Relaxed structures from a DFT study of C2H6 adsorbed on Ru(10-11)

They can include metastable forms and reference structures, such as a clean host or a free molecule. Learned potentials proposed many of the starting structures, and made any amorphous part.

A slab (C2H6Ru56), relaxed in rev-vdW-DF2 with the first 28 atoms held:
64
Lattice="9.7555 0 0 -4.8777 9.4871 0 0 0 25" pbc="T T F"
Ru 3.493 0 6
Ru 8.371 1.355 6
Ru 3.493 2.711 6
Ru -1.385 4.066 6
Ru 3.493 5.421 6
Ru -1.385 6.777 6
Ru 3.493 8.132 6
Ru 0.866 0 6.343
Ru 5.743 1.355 6.343
Ru 0.866 2.711 6.343
Ru 5.744 4.066 6.343
Ru 0.866 5.421 6.343
Ru 5.744 6.777 6.343
Ru 0.866 8.132 6.343
Ru 7.241 0 8.058
Ru 2.363 1.355 8.058
Ru 7.241 2.711 8.058
Ru 2.363 4.066 8.058
Ru -2.515 5.421 8.058
Ru 2.363 6.777 8.058
Ru -2.515 8.132 8.058
Ru 4.614 0 8.401
Ru -0.264 1.355 8.401
Ru 4.614 2.711 8.401
Ru -0.264 4.066 8.401
Ru 4.614 5.421 8.401
Ru -0.264 6.777 8.401
Ru 4.614 8.132 8.401
Ru 1.225 0.009 10.153
Ru 6.104 1.364 10.153
Ru 1.229 2.721 10.158
Ru 6.105 4.074 10.154
Ru 1.23 5.43 10.159
Ru 6.104 6.785 10.153
Ru 1.225 8.14 10.152
Ru 8.355 0.004 10.486
Ru 3.475 1.362 10.489
Ru -1.396 2.716 10.486
Ru 3.475 4.072 10.489
Ru -1.395 5.429 10.486
Ru 3.475 6.782 10.489
Ru -1.401 8.14 10.486
Ru 5.013 0.009 12.148
Ru 0.132 1.359 12.146
Ru 5.021 2.719 12.142
Ru 0.128 4.074 12.142
Ru 5.024 5.426 12.141
Ru 0.132 6.787 12.146
Ru 5.013 8.136 12.148
Ru 7.225 1.363 12.43
Ru 2.351 2.71 12.444
Ru 7.228 4.073 12.433
Ru 2.355 5.435 12.449
Ru -2.53 6.785 12.431
Ru 2.343 8.149 12.428
Ru -2.534 9.486 12.429
H 2.967 5.335 14.545
H 2.208 2.831 14.653
H 3.833 3.129 15.357
C 2.492 4.854 15.441
H 1.418 5.086 15.435
C 2.765 3.361 15.468
H 2.954 5.373 16.295
H 2.4 2.895 16.396

A slab (C2H6Ru56), relaxed in rev-vdW-DF2 with the first 28 atoms held:
64
Lattice="9.7555 0 0 -4.8777 9.4871 0 0 0 25" pbc="T T F"
Ru 3.493 0 6
Ru 8.371 1.355 6
Ru 3.493 2.711 6
Ru -1.385 4.066 6
Ru 3.493 5.421 6
Ru -1.385 6.777 6
Ru 3.493 8.132 6
Ru 0.866 0 6.343
Ru 5.743 1.355 6.343
Ru 0.866 2.711 6.343
Ru 5.744 4.066 6.343
Ru 0.866 5.421 6.343
Ru 5.744 6.777 6.343
Ru 0.866 8.132 6.343
Ru 7.241 0 8.058
Ru 2.363 1.355 8.058
Ru 7.241 2.711 8.058
Ru 2.363 4.066 8.058
Ru -2.515 5.421 8.058
Ru 2.363 6.777 8.058
Ru -2.515 8.132 8.058
Ru 4.614 0 8.401
Ru -0.264 1.355 8.401
Ru 4.614 2.711 8.401
Ru -0.264 4.066 8.401
Ru 4.614 5.421 8.401
Ru -0.264 6.777 8.401
Ru 4.614 8.132 8.401
Ru 1.23 0.009 10.159
Ru 6.104 1.364 10.153
Ru 1.225 2.719 10.152
Ru 6.102 4.075 10.153
Ru 1.226 5.43 10.153
Ru 6.107 6.787 10.158
Ru 1.227 8.14 10.154
Ru 8.36 0.007 10.486
Ru 3.474 1.361 10.489
Ru 8.355 2.719 10.486
Ru 3.477 4.069 10.486
Ru -1.402 5.428 10.489
Ru 3.481 6.782 10.486
Ru -1.403 8.138 10.489
Ru 5.023 0.005 12.141
Ru 0.132 1.366 12.146
Ru 5.013 2.715 12.148
Ru 0.135 4.075 12.148
Ru 5.009 5.425 12.146
Ru 0.143 6.785 12.143
Ru 5.005 8.14 12.142
Ru 2.356 0.014 12.449
Ru 7.226 1.363 12.431
Ru 2.342 2.728 12.428
Ru 7.221 4.064 12.429
Ru 2.347 5.429 12.43
Ru -2.528 6.776 12.444
Ru 2.35 8.139 12.433
H -1.918 9.404 14.541
H -2.684 6.901 14.651
H -1.067 7.201 15.371
C -2.408 8.928 15.432
H -3.482 9.16 15.41
C -2.136 7.434 15.47
H -1.957 9.45 16.291
H -2.512 6.974 16.396

A slab (C2H6Ru56), relaxed in rev-vdW-DF2 with the first 28 atoms held:
64
Lattice="9.7555 0 0 -4.8777 9.4871 0 0 0 25" pbc="T T F"
Ru 3.493 0 6
Ru 8.371 1.355 6
Ru 3.493 2.711 6
Ru -1.385 4.066 6
Ru 3.493 5.421 6
Ru -1.385 6.777 6
Ru 3.493 8.132 6
Ru 0.866 0 6.343
Ru 5.743 1.355 6.343
Ru 0.866 2.711 6.343
Ru 5.744 4.066 6.343
Ru 0.866 5.421 6.343
Ru 5.744 6.777 6.343
Ru 0.866 8.132 6.343
Ru 7.241 0 8.058
Ru 2.363 1.355 8.058
Ru 7.241 2.711 8.058
Ru 2.363 4.066 8.058
Ru -2.515 5.421 8.058
Ru 2.363 6.777 8.058
Ru -2.515 8.132 8.058
Ru 4.614 0 8.401
Ru -0.264 1.355 8.401
Ru 4.614 2.711 8.401
Ru -0.264 4.066 8.401
Ru 4.614 5.421 8.401
Ru -0.264 6.777 8.401
Ru 4.614 8.132 8.401
Ru 1.224 0.009 10.153
Ru 6.104 1.364 10.153
Ru 1.229 2.721 10.157
Ru 6.105 4.074 10.154
Ru 1.23 5.43 10.159
Ru 6.104 6.785 10.153
Ru 1.225 8.14 10.152
Ru 8.354 0.004 10.486
Ru 3.475 1.362 10.489
Ru -1.397 2.716 10.486
Ru 3.475 4.072 10.489
Ru -1.395 5.429 10.486
Ru 3.474 6.782 10.49
Ru -1.401 8.14 10.486
Ru 5.012 0.009 12.148
Ru 0.132 1.359 12.145
Ru 5.02 2.719 12.143
Ru 0.127 4.073 12.142
Ru 5.024 5.426 12.141
Ru 0.131 6.788 12.146
Ru 5.013 8.136 12.148
Ru 7.225 1.363 12.43
Ru 2.349 2.709 12.443
Ru 7.228 4.073 12.433
Ru -2.53 6.785 12.431
Ru 2.342 8.149 12.428
Ru -2.534 9.486 12.43
Ru 2.357 5.435 12.451
H 2.986 5.341 14.521
H 2.212 2.845 14.672
H 1.386 5.128 15.338
C 2.457 4.894 15.406
H 3.794 3.164 15.452
C 2.723 3.402 15.498
H 2.877 5.443 16.264
H 2.306 2.971 16.422

A slab (C2H6Ru56), relaxed in rev-vdW-DF2 with the first 28 atoms held:
64
Lattice="9.7555 0 0 -4.8777 9.4871 0 0 0 25" pbc="T T F"
Ru 3.493 0 6
Ru 8.371 1.355 6
Ru 3.493 2.711 6
Ru -1.385 4.066 6
Ru 3.493 5.421 6
Ru -1.385 6.777 6
Ru 3.493 8.132 6
Ru 0.866 0 6.343
Ru 5.743 1.355 6.343
Ru 0.866 2.711 6.343
Ru 5.744 4.066 6.343
Ru 0.866 5.421 6.343
Ru 5.744 6.777 6.343
Ru 0.866 8.132 6.343
Ru 7.241 0 8.058
Ru 2.363 1.355 8.058
Ru 7.241 2.711 8.058
Ru 2.363 4.066 8.058
Ru -2.515 5.421 8.058
Ru 2.363 6.777 8.058
Ru -2.515 8.132 8.058
Ru 4.614 0 8.401
Ru -0.264 1.355 8.401
Ru 4.614 2.711 8.401
Ru -0.264 4.066 8.401
Ru 4.614 5.421 8.401
Ru -0.264 6.777 8.401
Ru 4.614 8.132 8.401
Ru 1.23 0.009 10.159
Ru 6.104 1.364 10.153
Ru 1.225 2.719 10.152
Ru 6.102 4.075 10.153
Ru 1.226 5.43 10.153
Ru 6.107 6.787 10.158
Ru 1.227 8.14 10.154
Ru 8.36 0.007 10.486
Ru 3.474 1.361 10.489
Ru 8.355 2.719 10.486
Ru 3.477 4.069 10.486
Ru -1.402 5.428 10.489
Ru 3.482 6.782 10.486
Ru -1.402 8.138 10.489
Ru 5.023 0.005 12.141
Ru 0.132 1.366 12.146
Ru 5.013 2.715 12.148
Ru 0.135 4.075 12.148
Ru 5.009 5.425 12.146
Ru 0.143 6.785 12.143
Ru 5.005 8.139 12.142
Ru 2.356 0.014 12.449
Ru 7.226 1.363 12.431
Ru 2.342 2.728 12.428
Ru 7.222 4.064 12.429
Ru 2.347 5.429 12.43
Ru -2.527 6.776 12.444
Ru 2.35 8.139 12.433
H -1.908 9.401 14.54
H -2.673 6.897 14.653
H -1.053 7.198 15.368
C -2.394 8.925 15.434
H -3.468 9.157 15.416
C -2.122 7.431 15.47
H -1.94 9.447 16.289
H -2.495 6.971 16.398

A slab (C2H6Ru56), relaxed in rev-vdW-DF2 with the first 28 atoms held:
64
Lattice="9.7555 0 0 -4.8777 9.4871 0 0 0 25" pbc="T T F"
Ru 3.493 0 6
Ru 8.371 1.355 6
Ru 3.493 2.711 6
Ru -1.385 4.066 6
Ru 3.493 5.421 6
Ru -1.385 6.777 6
Ru 3.493 8.132 6
Ru 0.866 0 6.343
Ru 5.743 1.355 6.343
Ru 0.866 2.711 6.343
Ru 5.744 4.066 6.343
Ru 0.866 5.421 6.343
Ru 5.744 6.777 6.343
Ru 0.866 8.132 6.343
Ru 7.241 0 8.058
Ru 2.363 1.355 8.058
Ru 7.241 2.711 8.058
Ru 2.363 4.066 8.058
Ru -2.515 5.421 8.058
Ru 2.363 6.777 8.058
Ru -2.515 8.132 8.058
Ru 4.614 0 8.401
Ru -0.264 1.355 8.401
Ru 4.614 2.711 8.401
Ru -0.264 4.066 8.401
Ru 4.614 5.421 8.401
Ru -0.264 6.777 8.401
Ru 4.614 8.132 8.401
Ru 1.23 0.01 10.159
Ru 6.104 1.364 10.154
Ru 1.224 2.718 10.152
Ru 6.103 4.074 10.153
Ru 1.225 5.431 10.153
Ru 6.101 6.787 10.152
Ru 1.226 8.141 10.154
Ru 8.361 0.006 10.488
Ru 3.475 1.36 10.492
Ru 8.355 2.718 10.485
Ru 3.476 4.069 10.486
Ru -1.402 5.43 10.487
Ru 3.478 6.781 10.486
Ru -1.403 8.138 10.492
Ru 5.024 0.007 12.144
Ru 0.132 1.366 12.146
Ru 5.015 2.716 12.147
Ru 0.133 4.075 12.146
Ru 5.01 5.426 12.146
Ru 0.136 6.784 12.148
Ru 5.009 8.135 12.146
Ru 7.228 1.365 12.431
Ru 2.343 2.73 12.427
Ru 7.223 4.072 12.43
Ru 2.345 5.431 12.43
Ru -2.536 6.771 12.426
Ru 2.35 8.137 12.431
Ru 2.356 0.006 12.46
H -2.362 9.021 14.512
H 4.909 0.256 15.074
H 2.579 1.245 15.127
C 2.758 0.194 15.395
C -0.69 9.432 15.848
H -0.512 8.368 16.058
H -2.87 9.391 16.147
H 4.414 0.517 16.761
